Relaxed surfaces of CrSSe (Imma)

Miller indices refer to the conventional cell with roughly a = 7.2 Å, b = 6.9 Å, c = 10.0 Å. A slab's termination, or an adsorbate's site, needn't be the most stable one. Unless it was free, the lattice is the bulk crystal's, which may come from another functional.

A (001) slab (12 Cr, 12 S and 12 Se atoms, net moment 26.5 μB), relaxed in r2SCAN with the first 12 atoms held:
36
Lattice="6.7969 0 0 0 7.1861 0 0 0 26.5516" pbc="T T F"
Se 0.029 3.593 11.99
Se 3.369 3.593 11.99
Se 0.029 0 12.137
Se 3.369 0 12.137
Cr 5.098 1.797 12.064
Cr 5.098 5.39 12.064
S 5.098 1.955 14.416
S 5.098 5.231 14.416
Cr 0 3.593 14.489
Cr 3.398 3.593 14.489
S 1.699 1.955 14.561
S 1.699 5.231 14.561
Se 0.51 3.593 6.395
Se 2.889 3.593 6.395
Se 3.442 0 7.073
Se 6.753 0 7.073
Cr 1.699 1.626 7.39
Cr 1.699 5.56 7.39
S 1.699 1.635 9.582
S 1.699 5.551 9.582
Cr 3.478 0 9.688
Cr 6.717 0 9.688
S 5.098 1.683 9.672
S 5.098 5.503 9.672
Se 3.438 0 16.655
Se 6.758 0 16.655
Cr 1.699 1.818 16.931
Cr 1.699 5.368 16.931
Se 3.406 3.593 17.015
Se 6.789 3.593 17.015
Cr 3.46 0 18.948
Cr 6.735 0 18.948
S 1.699 1.54 19.29
S 1.699 5.646 19.29
S 5.098 1.447 19.567
S 5.098 5.739 19.567

A (110) slab (12 Cr, 12 S and 12 Se atoms, net moment 24.7 μB), relaxed in r2SCAN with the first 12 atoms held:
36
Lattice="6.927 0 0 0.1351 6.9257 0 0 0 26.8427" pbc="T T F"
S 3.692 3.723 12.078
Se 3.824 0.251 12.166
Cr 2.06 2.02 12.187
Se 0.296 3.79 12.208
Cr 2.128 5.483 12.187
S 0.428 0.317 12.296
S 2.127 1.984 14.547
Se 5.585 2.183 14.635
Cr 0.393 0.385 14.656
Cr 3.856 0.385 14.656
Se 2.263 5.513 14.677
S 5.721 5.712 14.765
S 6.577 0.144 6.786
Se 3.596 0.195 7.218
Se 0.157 3.613 7.194
S 3.898 3.66 7.309
Cr 5.353 1.851 7.599
Cr 5.412 5.42 7.632
Cr 0.365 3.714 9.705
Cr 3.775 3.703 9.705
Se 2.074 5.485 9.657
S 2.06 2.119 9.792
S 5.538 5.342 9.794
Se 5.545 1.898 9.891
Se 0.582 3.824 16.952
S 4.066 3.898 17.049
S 0.295 0.387 17.051
Cr 5.66 2.114 17.137
Cr 5.74 5.63 17.137
Se 3.855 0.439 17.186
Cr 0.633 4.015 19.244
Cr 3.991 4.026 19.211
S 5.779 5.505 19.534
Se 5.765 2.319 19.649
Se 2.323 5.74 19.625
S 2.316 2.758 20.057

A (101) slab (16 Cr, 16 S and 16 Se atoms, net moment 34.2 μB), relaxed in r2SCAN with the first 16 atoms held:
48
Lattice="6.927 0 0 0.2577 11.8453 0 0 0 25.8284" pbc="T T F"
Cr 6.724 5.736 11.514
Cr 3.39 11.659 11.514
Se 1.301 0.766 12.914
Se 6.589 3.676 12.914
Se 4.893 6.689 12.914
Se 3.254 9.599 12.914
S 4.697 0.694 13.042
S 1.362 6.617 13.042
S 3.131 3.713 13.129
S 6.724 9.636 13.129
Cr 3.064 1.725 14.401
Cr 1.397 4.687 14.401
Cr 4.861 4.687 14.401
Cr 6.657 7.648 14.401
Cr 1.526 10.609 14.401
Cr 4.989 10.609 14.401
Se 4.946 3.296 7.093
Se 3.718 5.351 7.115
S 1.322 2.612 7.213
S 0.283 5.957 7.235
S 4.845 8.623 7.208
S 3.459 0.007 7.329
Cr 6.887 3.975 8.5
Cr 5.351 6.758 8.504
Cr 1.8 1.022 8.702
Cr 3.787 9.931 8.667
Cr 4.871 1.147 8.77
Cr 1.806 6.461 8.85
S 3.476 7.743 9.646
S 6.788 1.91 9.712
S 1.899 10.783 9.769
S 5.252 4.902 9.962
Se 7.036 7.758 10.023
Se 5.384 10.885 10.095
Se 1.669 4.657 10.243
Se 3.281 2.015 10.259
S 6.586 5.657 15.718
S 3.252 11.583 15.723
S 1.359 2.715 15.804
S 4.952 8.638 15.805
Se 4.88 2.665 15.964
Se 3.141 5.75 15.967
Se 1.544 8.588 15.967
Se 6.734 11.675 15.966
Cr 3.019 3.649 16.756
Cr 6.611 9.573 16.759
Se 2.921 3.59 18.866
Se 6.512 9.52 18.869

A (211) slab (16 Cr, 16 S and 16 Se atoms, net moment 34.2 μB), relaxed in r2SCAN with the first 19 atoms held:
48
Lattice="6.927 0 0 3.4572 11.3287 0 0 0 26.2546" pbc="T T F"
Cr 2.06 1.41 10.923
Cr 5.524 1.41 10.923
Cr 7.252 7.075 10.923
S 7.252 11.253 11.522
Se 2.157 5.542 11.642
Se 3.782 11.112 11.688
S 5.687 5.538 11.788
Cr 7.32 3.958 12.433
S 2.025 2.378 13.077
Se 5.556 2.374 13.223
Se 7.388 8.133 13.178
S 3.918 7.992 13.343
Cr 0.46 0.842 13.942
Cr 2.189 6.506 13.942
Cr 5.652 6.506 13.942
S 7.387 5.019 14.541
Se 3.917 4.878 14.707
Se 5.749 10.637 14.661
S 9.28 10.634 14.807
Se 3.64 2.747 6.578
Se 3.702 8.809 6.903
S 7.166 8.968 7.292
Cr 5.422 7.682 8.206
Cr 8.922 7.706 8.215
S 3.711 6.188 8.25
Cr 3.728 1.661 8.384
Se 5.576 0.387 8.535
Se 7.183 5.993 8.602
S 2.054 0.383 8.696
Cr 7.215 10.158 9.419
Se 3.813 3.12 10.093
S 8.876 8.674 10.176
S 7.254 2.902 10.3
Se 5.424 8.673 10.299
Cr 3.948 8.995 15.45
S 3.952 1.801 16.08
Se 7.476 1.982 16.237
S 5.634 7.495 16.166
Se 9.165 7.429 16.35
Cr 2.184 0.325 16.743
Cr 4.098 5.902 16.79
Cr 5.736 0.372 16.862
Se 6.05 4.587 17.631
S 4.009 10.25 17.588
Cr 4.333 3.099 17.832
S 2.803 4.54 18.179
Se 7.281 10.874 18.472
S 5.043 1.331 19.071
